Relaxed structures: Pmmn Cu3Ge(001) on R-3c Fe2O3(0001)

2 cells of Cu3Ge(001) on 2 of Fe2O3(0001), with [010] along [1-210]; the film is strained by +4.0% and −4.3% in the plane and +0.5% along its normal. The learned potential PET-MAD placed the film on the substrate, for up to three pairs of terminations. DFT then relaxed up to 6 Å on each side of the interface, with the rest of the substrate held and the rest of the film rigid, and the same atoms of each slab alone.

The interface (36 Cu, 40 Fe, 12 Ge and 60 O atoms), relaxed in r2SCAN+rVV10:
148
Lattice="4.9925 0 0 0 8.6473 0 0 0 48" pbc="T T F"
Fe 0 0.001 6.815
Fe 2.496 4.325 6.815
O 3.224 0.063 6.94
O 0.94 1.501 6.941
O 3.326 2.761 6.941
O 0.728 4.386 6.94
O 3.436 5.824 6.941
O 0.83 7.084 6.941
Fe 0 2.882 7.823
Fe 2.496 7.206 7.823
Fe 2.496 1.441 8.182
Fe 0 5.765 8.182
O 4.219 1.544 9.174
O 1.544 2.88 9.176
O 4.222 4.221 9.176
O 1.723 5.868 9.174
O 4.041 7.204 9.176
O 1.726 8.544 9.176
Fe 0 -0.001 10.042
Fe 2.496 4.323 10.042
Fe 4.992 2.882 10.585
Fe 2.495 7.206 10.585
O 3.458 0 11.421
O 0.767 1.329 11.421
O 3.263 2.995 11.421
O 0.962 4.324 11.421
O 3.263 5.652 11.421
O 0.767 7.319 11.421
Fe 2.496 1.441 12.257
Fe 0 5.765 12.257
Fe 0 0 12.868
Fe 2.496 4.324 12.868
O 1.729 0.113 13.704
O 4.03 1.441 13.704
O 1.729 2.77 13.704
O 4.225 4.436 13.704
O 1.534 5.765 13.704
O 4.225 7.093 13.704
Fe 0 2.882 14.54
Fe 2.496 7.206 14.54
Fe 2.496 1.441 15.151
Fe 0 5.765 15.151
O 0.767 1.554 15.987
O 3.458 2.882 15.987
O 0.767 4.211 15.987
O 3.263 5.878 15.987
O 0.962 7.206 15.987
O 3.263 8.535 15.987
Fe 0 0 16.823
Fe 2.496 4.324 16.823
Fe 0 2.882 17.434
Fe 2.496 7.206 17.434
O 1.534 0 18.27
O 4.225 1.329 18.27
O 1.729 2.995 18.27
O 4.03 4.324 18.27
O 1.729 5.652 18.27
O 4.225 7.319 18.27
Fe 2.496 1.441 19.106
Fe 0 5.765 19.106
Fe 0 0 19.718
Fe 2.496 4.324 19.718
O 3.263 0.113 20.553
O 0.962 1.441 20.553
O 3.263 2.77 20.553
O 0.767 4.436 20.553
O 3.458 5.765 20.553
O 0.767 7.093 20.553
Fe 0 2.882 21.389
Fe 2.496 7.206 21.389
Fe 2.496 1.441 22
Fe 0 5.765 22
O 4.225 1.554 22.836
O 1.534 2.882 22.836
O 4.225 4.211 22.836
O 1.729 5.878 22.836
O 4.03 7.206 22.836
O 1.729 8.535 22.836
Fe 0.001 0.003 23.647
Fe 2.496 4.327 23.65
Fe 0 2.882 24.272
Fe 2.499 7.206 24.271
O 3.423 0.022 25.104
O 0.772 1.326 25.103
O 3.274 2.967 25.124
O 0.928 4.341 25.107
O 3.268 5.648 25.103
O 0.778 7.29 25.116
Fe 2.475 1.445 26.067
Fe 4.973 5.767 26.059
Fe 2.475 4.308 26.446
Fe 4.975 8.634 26.435
O 1.706 2.813 27.305
O 4.207 7.137 27.29
O 1.631 0.13 27.433
O 4.046 1.351 27.444
O 4.124 4.462 27.439
O 1.552 5.683 27.442
Fe 4.985 2.887 27.897
Fe 2.503 7.211 27.879
Cu 1.501 0.732 29.408
Cu 3.979 0.844 29.435
Cu 3.986 5.102 29.406
Cu 1.488 5.21 29.445
Cu 2.748 2.979 30.201
Ge 0.206 7.306 30.191
Ge 0.294 2.988 30.33
Cu 2.749 7.296 30.299
Cu 0.244 0.799 31.691
Ge 2.736 0.821 31.657
Ge 2.735 5.143 31.665
Cu 0.232 5.182 31.695
Cu 1.498 2.984 32.522
Cu 3.989 2.989 32.495
Cu 1.485 7.314 32.501
Cu 3.984 7.312 32.515
Cu 1.486 0.827 33.942
Cu 3.987 0.831 33.938
Cu 1.484 5.149 33.939
Cu 3.987 5.147 33.944
Ge 0.242 2.99 34.718
Cu 2.739 2.986 34.739
Ge 0.242 7.313 34.718
Cu 2.739 7.309 34.739
Cu 0.242 0.825 36.236
Cu 0.242 5.149 36.236
Ge 2.738 0.825 36.259
Ge 2.738 5.149 36.259
Cu 1.488 2.988 36.942
Cu 3.99 2.985 36.942
Cu 1.488 7.311 36.942
Cu 3.99 7.309 36.942
Cu 1.499 0.824 38.511
Cu 3.978 0.822 38.509
Cu 1.499 5.148 38.511
Cu 3.978 5.146 38.509
Ge 0.242 2.987 39.128
Cu 2.74 2.984 39.099
Ge 0.242 7.311 39.128
Cu 2.74 7.308 39.099
Cu 0.241 0.826 40.8
Cu 0.241 5.149 40.8
Ge 2.739 0.825 40.95
Ge 2.739 5.149 40.95
Cu 1.497 2.986 41.282
Cu 3.982 2.987 41.285
Cu 1.497 7.31 41.282
Cu 3.982 7.311 41.285

The strained slab of Pmmn Cu3Ge(001) alone (36 Cu and 12 Ge atoms), relaxed in r2SCAN+rVV10:
48
Lattice="4.9925 0 0 0 8.6473 0 0 0 25.6" pbc="T T F"
Cu 1.48 0.948 6.979
Cu 3.988 0.947 6.979
Cu 1.48 5.271 6.979
Cu 3.989 5.271 6.979
Ge 0.238 3.095 7.309
Ge 0.238 7.419 7.309
Cu 2.734 3.099 7.459
Cu 2.734 7.422 7.461
Ge 2.734 0.84 9.111
Ge 2.734 5.164 9.111
Cu 0.238 0.808 9.158
Cu 0.238 5.131 9.158
Cu 1.479 2.98 9.773
Cu 3.99 2.981 9.772
Cu 1.478 7.304 9.774
Cu 3.991 7.304 9.773
Cu 1.486 0.829 11.318
Cu 3.983 0.829 11.317
Cu 1.486 5.152 11.318
Cu 3.983 5.153 11.317
Ge 0.238 2.994 12.03
Ge 0.238 7.318 12.03
Cu 2.734 2.99 12.052
Cu 2.734 7.314 12.052
Cu 0.238 0.83 13.549
Cu 0.238 5.154 13.549
Ge 2.734 0.83 13.572
Ge 2.734 5.154 13.572
Cu 1.484 2.993 14.255
Cu 3.986 2.99 14.255
Cu 1.484 7.316 14.255
Cu 3.986 7.313 14.255
Cu 1.495 0.829 15.823
Cu 3.974 0.827 15.822
Cu 1.495 5.153 15.823
Cu 3.974 5.151 15.822
Ge 0.238 2.992 16.441
Cu 2.735 2.989 16.412
Ge 0.238 7.316 16.441
Cu 2.735 7.312 16.412
Cu 0.237 0.831 18.113
Cu 0.237 5.154 18.113
Ge 2.734 0.83 18.262
Ge 2.734 5.154 18.262
Cu 1.493 2.991 18.594
Cu 3.977 2.992 18.598
Cu 1.493 7.315 18.594
Cu 3.977 7.316 18.598

The interface (36 Cu, 40 Fe, 12 Ge and 60 O atoms), relaxed in r2SCAN+rVV10:
148
Lattice="4.9925 0 0 0 8.6473 0 0 0 48" pbc="T T F"
Fe 0 0.001 6.722
Fe 2.496 4.325 6.722
O 3.224 0.063 6.847
O 0.94 1.501 6.848
O 3.326 2.761 6.848
O 0.728 4.386 6.847
O 3.436 5.824 6.848
O 0.83 7.084 6.848
Fe 0 2.882 7.73
Fe 2.496 7.206 7.73
Fe 2.496 1.441 8.09
Fe 0 5.765 8.09
O 4.219 1.544 9.082
O 1.544 2.88 9.084
O 4.222 4.221 9.084
O 1.723 5.868 9.082
O 4.041 7.204 9.084
O 1.726 8.544 9.084
Fe 0 -0.001 9.95
Fe 2.496 4.323 9.95
Fe 4.992 2.882 10.492
Fe 2.495 7.206 10.492
O 3.458 0 11.329
O 0.767 1.329 11.329
O 3.263 2.995 11.329
O 0.962 4.324 11.329
O 3.263 5.652 11.329
O 0.767 7.319 11.329
Fe 2.496 1.441 12.164
Fe 0 5.765 12.164
Fe 0 0 12.776
Fe 2.496 4.324 12.776
O 1.729 0.113 13.612
O 4.03 1.441 13.612
O 1.729 2.77 13.612
O 4.225 4.436 13.612
O 1.534 5.765 13.612
O 4.225 7.093 13.612
Fe 0 2.882 14.447
Fe 2.496 7.206 14.447
Fe 2.496 1.441 15.059
Fe 0 5.765 15.059
O 0.767 1.554 15.895
O 3.458 2.882 15.895
O 0.767 4.211 15.895
O 3.263 5.878 15.895
O 0.962 7.206 15.895
O 3.263 8.535 15.895
Fe 0 0 16.73
Fe 2.496 4.324 16.73
Fe 0 2.882 17.342
Fe 2.496 7.206 17.342
O 1.534 0 18.178
O 4.225 1.329 18.178
O 1.729 2.995 18.178
O 4.03 4.324 18.178
O 1.729 5.652 18.178
O 4.225 7.319 18.178
Fe 2.496 1.441 19.013
Fe 0 5.765 19.013
Fe 0 0 19.625
Fe 2.496 4.324 19.625
O 3.263 0.113 20.461
O 0.962 1.441 20.461
O 3.263 2.77 20.461
O 0.767 4.436 20.461
O 3.458 5.765 20.461
O 0.767 7.093 20.461
Fe 0 2.882 21.296
Fe 2.496 7.206 21.296
Fe 2.496 1.441 21.908
Fe 0 5.765 21.908
O 4.225 1.554 22.744
O 1.534 2.882 22.744
O 4.225 4.211 22.744
O 1.729 5.878 22.744
O 4.03 7.206 22.744
O 1.729 8.535 22.744
Fe 2.498 4.327 23.55
Fe 0.001 0.003 23.552
Fe 0.008 2.878 24.18
Fe 2.496 7.203 24.179
O 3.42 0.012 25.02
O 0.776 1.314 25.012
O 3.275 2.96 25.017
O 0.93 4.344 25.011
O 3.265 5.649 25.018
O 0.787 7.282 25.043
Fe 2.482 1.45 25.977
Fe 4.968 5.752 25.974
Fe 2.484 4.284 26.336
Fe 4.972 8.63 26.338
O 1.689 2.81 27.198
O 4.242 7.127 27.214
O 4.043 1.346 27.339
O 4.126 4.442 27.333
O 1.626 0.129 27.397
O 1.567 5.646 27.402
Fe 4.972 2.874 27.832
Fe 2.56 7.197 27.845
Cu 3.944 5.041 29.337
Ge 1.455 0.695 29.398
Cu 3.946 0.807 29.35
Ge 1.435 5.146 29.413
Cu 2.643 2.927 30.078
Cu 0.202 7.251 30.124
Cu 0.179 2.929 30.255
Cu 2.7 7.246 30.253
Cu 0.18 0.719 31.631
Cu 2.701 0.81 31.606
Cu 2.702 5.045 31.613
Cu 0.177 5.14 31.63
Cu 1.438 2.926 32.401
Ge 3.931 2.928 32.385
Cu 1.443 7.254 32.416
Ge 3.931 7.252 32.412
Ge 1.432 0.776 33.901
Cu 3.926 0.766 33.908
Ge 1.432 5.081 33.899
Cu 3.928 5.092 33.911
Cu 0.187 2.931 34.679
Cu 2.678 2.927 34.678
Cu 0.187 7.254 34.679
Cu 2.678 7.25 34.678
Cu 2.684 0.766 36.148
Cu 2.684 5.09 36.148
Cu 0.181 0.767 36.15
Cu 0.181 5.091 36.15
Cu 1.433 2.929 36.91
Ge 3.93 2.93 36.858
Cu 1.433 7.253 36.91
Ge 3.93 7.253 36.858
Ge 1.434 0.766 38.407
Cu 3.931 0.763 38.395
Ge 1.434 5.09 38.407
Cu 3.931 5.086 38.395
Cu 0.172 2.928 39.114
Cu 2.695 2.924 39.114
Cu 2.695 7.248 39.114
Cu 0.172 7.252 39.114
Cu 0.179 0.768 40.646
Cu 2.695 0.764 40.642
Cu 0.179 5.092 40.646
Cu 2.695 5.088 40.642
Cu 1.436 2.927 41.275
Cu 1.436 7.251 41.275
Ge 3.931 2.932 41.363
Ge 3.931 7.255 41.363

The strained slab of Pmmn Cu3Ge(001) alone (36 Cu and 12 Ge atoms), relaxed in r2SCAN+rVV10:
48
Lattice="4.9925 0 0 0 8.6473 0 0 0 25.6" pbc="T T F"
Ge 1.429 0.774 6.81
Ge 1.429 5.098 6.811
Cu 3.925 0.773 6.898
Cu 3.926 5.097 6.899
Cu 0.2 2.936 7.537
Cu 2.659 2.936 7.537
Cu 0.2 7.259 7.537
Cu 2.659 7.259 7.537
Cu 0.193 0.774 9.058
Cu 2.665 0.774 9.058
Cu 0.193 5.098 9.059
Cu 2.666 5.097 9.059
Cu 1.429 2.936 9.795
Ge 3.925 2.934 9.751
Cu 1.429 7.26 9.795
Ge 3.925 7.258 9.751
Ge 1.428 0.772 11.335
Cu 3.925 0.771 11.299
Ge 1.428 5.096 11.335
Cu 3.925 5.094 11.3
Cu 0.183 2.935 12.066
Cu 2.673 2.931 12.065
Cu 0.183 7.258 12.066
Cu 2.673 7.254 12.065
Cu 0.176 0.772 13.537
Cu 2.68 0.771 13.535
Cu 0.176 5.095 13.537
Cu 2.68 5.094 13.535
Ge 3.925 2.934 14.245
Ge 3.925 7.257 14.245
Cu 1.428 2.933 14.296
Cu 1.428 7.257 14.296
Ge 1.43 0.77 15.794
Cu 3.926 0.767 15.781
Ge 1.43 5.094 15.794
Cu 3.926 5.091 15.781
Cu 0.168 2.932 16.501
Cu 2.69 2.928 16.501
Cu 0.168 7.256 16.501
Cu 2.69 7.252 16.501
Cu 0.174 0.773 18.033
Cu 2.69 0.768 18.029
Cu 0.174 5.096 18.033
Cu 2.69 5.092 18.029
Cu 1.432 2.932 18.662
Ge 3.927 2.936 18.75
Cu 1.432 7.255 18.662
Ge 3.927 7.26 18.75
